Relaxed crystal structures

Hg2CrO4 (Fd-3m), relaxed in r2SCAN+U:
{"group": "Fd-3m", "origin": 2, "cell": {"a": 9.387}, "sites": [["Cr", "8a", 0.125, 0.125, 0.125], ["Hg", "16d", 0.5, 0.5, 0.5], ["O", "32e", 0.2273, 0.2273, 0.2273]]}
